Relaxed structures: P63/mmc MoTe2(0001) on F-43m CdTe(111)B

7 cells of MoTe2(0001) on 4 of CdTe(111)B, with [1-540] along [10-1]; the film is strained by −1.6% and −1.6% in the plane and +1.4% along its normal. The learned potential PET-MAD placed the film on the substrate, for up to three pairs of terminations. DFT then relaxed up to 6 Å on each side of the interface, with the rest of the substrate held and the rest of the film rigid, and the same atoms of each slab alone.

The strained slab of P63/mmc MoTe2(0001) alone (28 Mo and 56 Te atoms), relaxed in r2SCAN+rVV10:
84
Lattice="9.2304 0 0 4.6152 7.9938 0 0 0 38.4" pbc="T T F"
Te 9.366 0.568 6.657
Te 3.434 1.711 6.656
Te 6.73 2.854 6.657
Te 10.026 3.994 6.657
Te 4.093 5.137 6.661
Te 7.389 6.279 6.655
Te 10.686 7.421 6.657
Mo 2.114 0.191 8.467
Mo 5.41 1.332 8.466
Mo 8.707 2.473 8.467
Mo 2.773 3.617 8.469
Mo 6.071 4.757 8.466
Mo 9.366 5.9 8.466
Mo 12.662 7.042 8.468
Te 9.366 0.568 10.281
Te 3.432 1.712 10.282
Te 6.728 2.854 10.28
Te 10.025 3.997 10.28
Te 4.091 5.137 10.281
Te 7.387 6.279 10.28
Te 10.682 7.422 10.281
Te 2.108 0.186 13.769
Te 5.404 1.328 13.769
Te 8.701 2.47 13.769
Te 2.767 3.612 13.769
Te 6.064 4.754 13.769
Te 9.36 5.896 13.769
Te 12.657 7.038 13.769
Mo 9.359 0.567 15.585
Mo 3.425 1.708 15.585
Mo 6.722 2.85 15.585
Mo 10.018 3.992 15.585
Mo 4.084 5.134 15.585
Mo 7.381 6.276 15.585
Mo 10.678 7.418 15.585
Te 2.108 0.186 17.401
Te 5.405 1.328 17.401
Te 8.701 2.47 17.401
Te 2.767 3.612 17.401
Te 6.064 4.754 17.401
Te 9.361 5.896 17.401
Te 12.657 7.038 17.401
Te 9.363 0.57 20.988
Te 3.429 1.712 20.988
Te 6.725 2.853 20.988
Te 10.022 3.995 20.988
Te 4.088 5.137 20.988
Te 7.385 6.279 20.988
Te 10.681 7.421 20.988
Mo 2.112 0.189 22.803
Mo 5.408 1.331 22.803
Mo 8.705 2.473 22.803
Mo 2.771 3.615 22.803
Mo 6.068 4.757 22.803
Mo 9.364 5.899 22.803
Mo 12.661 7.041 22.803
Te 9.364 0.569 24.62
Te 3.43 1.711 24.62
Te 6.726 2.853 24.62
Te 10.023 3.995 24.62
Te 4.089 5.136 24.62
Te 7.386 6.279 24.62
Te 10.682 7.42 24.62
Te 2.112 0.18 28.123
Te 5.408 1.322 28.123
Te 8.705 2.464 28.123
Te 2.771 3.606 28.123
Te 6.068 4.748 28.123
Te 9.364 5.89 28.123
Te 12.661 7.032 28.123
Mo 9.362 0.561 29.937
Mo 3.428 1.704 29.937
Mo 6.725 2.845 29.937
Mo 10.021 3.987 29.937
Mo 4.088 5.129 29.937
Mo 7.384 6.271 29.937
Mo 10.681 7.413 29.937
Te 2.113 0.18 31.745
Te 5.41 1.322 31.745
Te 8.706 2.464 31.745
Te 2.772 3.606 31.745
Te 6.069 4.748 31.745
Te 9.366 5.89 31.745
Te 12.662 7.032 31.745

The interface (24 Cd, 28 Mo and 80 Te atoms), relaxed in r2SCAN+rVV10:
132
Lattice="9.2304 0 0 4.6152 7.9938 0 0 0 64" pbc="T T F"
Te 2.314 3.997 6.724
Cd 2.31 1.56 8.412
Cd 4.422 5.212 8.418
Cd 9.438 5.22 8.42
Te 6.926 6.665 9.075
Cd 6.931 1.343 9.528
Te 4.593 2.676 9.738
Te 9.264 2.684 9.736
Te 11.545 6.642 9.735
Cd 4.615 2.665 12.507
Cd 9.23 2.665 12.507
Cd 6.923 6.662 12.507
Cd 11.538 6.662 12.507
Te 0 0 13.45
Te 4.615 0 13.45
Te 2.308 3.997 13.45
Te 6.923 3.997 13.45
Cd 0 0 16.276
Cd 4.615 0 16.276
Cd 2.308 3.997 16.276
Cd 6.923 3.997 16.276
Te 2.308 1.332 17.218
Te 6.923 1.332 17.218
Te 4.615 5.329 17.218
Te 9.23 5.329 17.218
Cd 2.308 1.332 20.044
Cd 6.923 1.332 20.044
Cd 4.615 5.329 20.044
Cd 9.23 5.329 20.044
Te 4.615 2.665 20.986
Te 9.23 2.665 20.986
Te 6.923 6.662 20.986
Te 11.538 6.662 20.986
Cd 4.626 2.676 23.805
Cd 9.207 2.673 23.805
Cd 6.922 6.639 23.804
Cd 11.538 6.663 23.8
Te 0.015 0.007 24.741
Te 4.594 0.009 24.737
Te 2.298 3.976 24.739
Te 6.916 3.994 24.702
Cd 6.915 4 27.511
Cd 11.535 4.594 27.485
Cd 9.738 7.696 27.483
Cd 13.319 7.701 27.485
Te 6.91 1.417 28.687
Te 4.678 5.294 28.689
Te 9.153 5.288 28.684
Te 8.224 0.205 32.213
Te 2.278 1.359 32.199
Te 5.564 2.513 32.209
Te 8.866 3.628 32.211
Te 2.923 4.781 32.212
Te 6.25 5.93 32.211
Te 9.534 7.083 32.212
Mo 4.252 0.986 34.023
Mo 7.547 2.113 34.018
Mo 10.847 3.254 34.023
Mo 4.913 4.413 34.019
Mo 8.223 5.545 34.019
Mo 11.51 6.688 34.022
Mo 5.585 7.832 34.025
Te 8.214 0.214 35.837
Te 2.278 1.359 35.842
Te 5.572 2.507 35.834
Te 8.866 3.637 35.834
Te 2.933 4.784 35.837
Te 6.241 5.925 35.835
Te 9.531 7.073 35.836
Te 4.256 0.971 39.354
Te 7.552 2.113 39.354
Te 10.849 3.255 39.354
Te 4.915 4.397 39.354
Te 8.212 5.539 39.354
Te 11.508 6.681 39.354
Te 5.574 7.823 39.354
Mo 8.21 0.209 41.169
Mo 2.276 1.351 41.169
Mo 5.573 2.493 41.169
Mo 8.87 3.635 41.169
Mo 2.936 4.777 41.169
Mo 6.232 5.919 41.169
Mo 9.529 7.061 41.169
Te 4.256 0.971 42.986
Te 7.553 2.112 42.986
Te 10.849 3.254 42.986
Te 4.915 4.396 42.986
Te 8.212 5.538 42.986
Te 11.508 6.68 42.986
Te 5.574 7.822 42.986
Te 8.214 0.212 46.573
Te 2.28 1.354 46.573
Te 5.577 2.496 46.573
Te 8.873 3.638 46.573
Te 2.939 4.78 46.573
Te 6.236 5.922 46.573
Te 9.533 7.064 46.573
Mo 4.26 0.974 48.388
Mo 7.556 2.116 48.388
Mo 10.853 3.258 48.388
Mo 4.919 4.4 48.388
Mo 8.215 5.542 48.388
Mo 11.512 6.684 48.388
Mo 5.578 7.826 48.388
Te 8.215 0.211 50.205
Te 2.281 1.353 50.205
Te 5.578 2.495 50.205
Te 8.874 3.637 50.205
Te 2.94 4.779 50.205
Te 6.237 5.921 50.205
Te 9.533 7.063 50.205
Te 4.259 0.965 53.708
Te 7.556 2.107 53.708
Te 10.853 3.249 53.708
Te 4.919 4.391 53.708
Te 8.215 5.533 53.708
Te 11.512 6.675 53.708
Te 5.578 7.817 53.708
Mo 8.213 0.204 55.522
Mo 2.279 1.346 55.522
Mo 5.576 2.488 55.522
Mo 8.873 3.63 55.522
Mo 2.939 4.772 55.522
Mo 6.235 5.914 55.522
Mo 9.532 7.056 55.522
Te 4.261 0.965 57.33
Te 7.557 2.107 57.33
Te 10.854 3.249 57.33
Te 4.92 4.391 57.33
Te 8.217 5.533 57.33
Te 11.513 6.675 57.33
Te 5.579 7.816 57.33
